Relaxed crystal structures

Ta3GaC (Pm-3m), relaxed in r2SCAN:
{"group": "Pm-3m", "cell": {"a": 4.261}, "sites": [["Ga", "1a", 0, 0, 0], ["C", "1b", 0.5, 0.5, 0.5], ["Ta", "3c", 0, 0.5, 0.5]]}
